Relaxed structures: Rh(001) on La2SiO5(−101) (X1 oxyorthosilicate structure)

The metal film is strained to fit the substrate, and the learned potential PET-MAD placed it. DFT then relaxed the substrate's upper half and the film's two nearest planes, with the rest of the film rigid.

The substrate's slab alone (32 La, 80 O and 16 Si atoms), relaxed in r2SCAN+rVV10:
128
Lattice="0 7.4629 0 -19.4094 0 0 0 0 30.1759" pbc="T T F"
O -10.854 0.617 5.5
O -1.15 0.617 5.5
O -14.303 3.894 5.761
O -4.599 3.894 5.761
O -16.841 2.738 5.928
O -7.136 2.738 5.928
O -12.169 5.598 6.047
O -2.465 5.598 6.047
O -16.858 6.543 6.165
O -7.154 6.543 6.165
La -18.278 0.905 6.425
La -8.573 0.905 6.425
La -12.216 2.685 6.361
La -2.511 2.685 6.361
Si -11.403 6.926 6.542
Si -1.699 6.926 6.542
Si -15.403 3.066 6.633
Si -5.698 3.066 6.633
La -14.547 6.151 6.825
La -4.842 6.151 6.825
La -18.116 4.7 6.858
La -8.412 4.7 6.858
O -9.968 2.878 7.126
O -0.263 2.878 7.126
O -14.626 1.775 7.206
O -4.922 1.775 7.206
O -10.046 6.518 7.402
O -0.341 6.518 7.402
O -12.476 0.322 7.454
O -2.771 0.322 7.454
O -15.847 4.211 7.765
O -6.142 4.211 7.765
O -12.368 3.203 8.635
O -2.663 3.203 8.635
O -18.174 0.986 8.927
O -8.469 0.986 8.927
O -15.762 7.144 8.937
O -6.057 7.144 8.937
O -13.64 5.603 9.116
O -3.936 5.603 9.116
O -18.331 4.664 9.195
O -8.627 4.664 9.195
La -13.679 1.091 9.443
La -3.975 1.091 9.443
La -10.063 2.798 9.576
La -0.358 2.798 9.576
Si -12.899 4.317 9.734
Si -3.194 4.317 9.734
Si -16.83 0.577 9.789
Si -7.126 0.577 9.789
La -9.979 6.537 9.946
La -0.274 6.537 9.946
La -16.055 4.889 10.086
La -6.351 4.889 10.086
O -11.371 0.945 10.34
O -1.666 0.945 10.34
O -16.083 1.868 10.385
O -6.379 1.868 10.385
O -13.946 3.455 10.637
O -4.241 3.455 10.637
O -11.535 4.703 10.556
O -1.83 4.703 10.556
O -17.392 6.955 10.897
O -7.688 6.955 10.897
O -13.794 0.476 11.825
O -4.089 0.476 11.825
O -17.276 3.997 12.092
O -7.572 3.997 12.092
O -9.983 2.757 12.171
O -0.278 2.757 12.171
O -15.14 5.586 12.337
O -5.435 5.586 12.337
O -10.145 6.51 12.378
O -0.44 6.51 12.378
La -15.164 2.565 12.633
La -5.459 2.565 12.633
La -11.531 0.919 12.777
La -1.827 0.919 12.777
Si -14.383 6.872 12.933
Si -4.678 6.872 12.933
Si -18.325 3.138 12.997
Si -8.62 3.138 12.997
La -11.453 4.66 13.149
La -1.749 4.66 13.149
La -17.542 6.366 13.277
La -7.837 6.366 13.277
O -12.889 2.792 13.524
O -3.185 2.792 13.524
O -17.587 1.849 13.611
O -7.882 1.849 13.611
O -15.453 0.316 13.773
O -5.749 0.316 13.773
O -13.049 6.458 13.808
O -3.345 6.458 13.808
O -18.853 4.252 14.097
O -9.149 4.252 14.097
O -15.372 3.244 14.95
O -5.667 3.244 14.95
O -11.472 0.939 15.321
O -1.767 0.939 15.321
O -18.752 7.122 15.27
O -9.047 7.122 15.27
O -16.592 5.681 15.511
O -6.887 5.681 15.511
O -11.543 4.575 15.602
O -1.838 4.575 15.602
La -16.675 1.304 15.895
La -6.971 1.304 15.895
La -13.104 2.756 15.861
La -3.399 2.756 15.861
Si -15.816 4.388 16.082
Si -6.112 4.388 16.082
Si -10.115 0.525 16.181
Si -0.411 0.525 16.181
La -12.947 6.553 16.301
La -3.242 6.553 16.301
La -19.009 4.769 16.372
La -9.305 4.769 16.372
O -14.366 0.915 16.554
O -4.661 0.915 16.554
O -19.047 1.847 16.677
O -9.342 1.847 16.677
O -14.38 4.715 16.789
O -4.676 4.715 16.789
O -16.913 3.557 16.953
O -7.208 3.557 16.953
O -10.67 6.842 17.226
O -0.965 6.842 17.226

The strained film alone (80 Rh atoms), relaxed in r2SCAN+rVV10:
80
Lattice="0 7.4629 0 -19.4094 0 0 0 0 30.1759" pbc="T T F"
Rh -17.25 1.406 19.471
Rh -13.368 1.406 19.471
Rh -9.486 1.406 19.471
Rh -5.604 1.406 19.471
Rh -1.722 1.406 19.471
Rh -19.191 3.272 19.471
Rh -15.309 3.272 19.471
Rh -11.427 3.272 19.471
Rh -7.545 3.272 19.471
Rh -3.663 3.272 19.471
Rh -17.25 5.138 19.471
Rh -13.368 5.138 19.471
Rh -9.486 5.138 19.471
Rh -5.604 5.138 19.471
Rh -1.722 5.138 19.471
Rh -19.191 7.004 19.471
Rh -15.309 7.004 19.471
Rh -11.427 7.004 19.471
Rh -7.545 7.004 19.471
Rh -3.663 7.004 19.471
Rh -19.194 1.406 21.288
Rh -15.312 1.406 21.288
Rh -11.43 1.406 21.288
Rh -7.548 1.406 21.288
Rh -3.666 1.406 21.288
Rh -17.253 3.272 21.288
Rh -13.371 3.272 21.288
Rh -9.489 3.272 21.288
Rh -5.607 3.272 21.288
Rh -1.725 3.272 21.288
Rh -19.194 5.138 21.288
Rh -15.312 5.138 21.288
Rh -11.43 5.138 21.288
Rh -7.548 5.138 21.288
Rh -3.666 5.138 21.288
Rh -17.253 7.003 21.288
Rh -13.371 7.003 21.288
Rh -9.489 7.003 21.288
Rh -5.607 7.003 21.288
Rh -1.725 7.003 21.288
Rh -17.253 1.406 23.177
Rh -13.371 1.406 23.177
Rh -9.49 1.406 23.177
Rh -5.608 1.406 23.177
Rh -1.726 1.406 23.177
Rh -19.194 3.272 23.177
Rh -15.312 3.272 23.177
Rh -11.431 3.272 23.177
Rh -7.549 3.272 23.177
Rh -3.667 3.272 23.177
Rh -17.253 5.138 23.177
Rh -13.371 5.138 23.177
Rh -9.49 5.138 23.177
Rh -5.608 5.138 23.177
Rh -1.726 5.138 23.177
Rh -19.194 7.004 23.177
Rh -15.312 7.004 23.177
Rh -11.431 7.004 23.177
Rh -7.549 7.004 23.177
Rh -3.667 7.004 23.177
Rh -19.194 1.406 25.071
Rh -15.312 1.406 25.071
Rh -11.431 1.406 25.071
Rh -7.549 1.406 25.071
Rh -3.667 1.406 25.071
Rh -17.253 3.272 25.071
Rh -13.372 3.272 25.071
Rh -9.49 3.272 25.071
Rh -5.608 3.272 25.071
Rh -1.726 3.272 25.071
Rh -19.194 5.138 25.071
Rh -15.312 5.138 25.071
Rh -11.431 5.138 25.071
Rh -7.549 5.138 25.071
Rh -3.667 5.138 25.071
Rh -17.253 7.004 25.071
Rh -13.372 7.004 25.071
Rh -9.49 7.004 25.071
Rh -5.608 7.004 25.071
Rh -1.726 7.004 25.071
